Relaxed structures from a DFT study of gaseous As(NH2)2; name: diamidoarsenic

They can include metastable forms and fragments. An ion may have rearranged or come apart. Learned potentials proposed many of the starting structures.

The neutral form of As(NH2)2 (1 As, 4 H and 2 N atoms, doublet), relaxed in ωB97X-D3(BJ):
7
pbc="F F F"
As -0.982 0.115 0.648
N -0.288 -1.239 -0.389
H -0.041 -0.943 -1.326
H -0.869 -2.065 -0.425
N 0.445 1.221 0.286
H 1.344 0.79 0.462
H 0.392 2.12 0.744

The cation of As(NH2)2 (1 As, 4 H and 2 N atoms, charge +1, singlet), relaxed in ωB97X-D3(BJ):
7
pbc="F F F"
As -0.913 0.189 0.649
N -0.539 -1.167 -0.374
H 0.295 -1.286 -0.934
H -1.198 -1.933 -0.439
N 0.498 1.176 0.403
H 1.287 0.958 -0.191
H 0.57 2.063 0.885

The anion of As(NH2)2 (1 As, 4 H and 2 N atoms, charge -1, singlet), relaxed in ωB97X-D3(BJ):
7
pbc="F F F"
As -0.359 0.49 1.242
N -1.486 -0.103 -0.203
H -1.345 0.445 -1.044
H -1.327 -1.077 -0.434
N 1.4 0.222 0.502
H 1.545 0.773 -0.336
H 1.572 -0.75 0.272
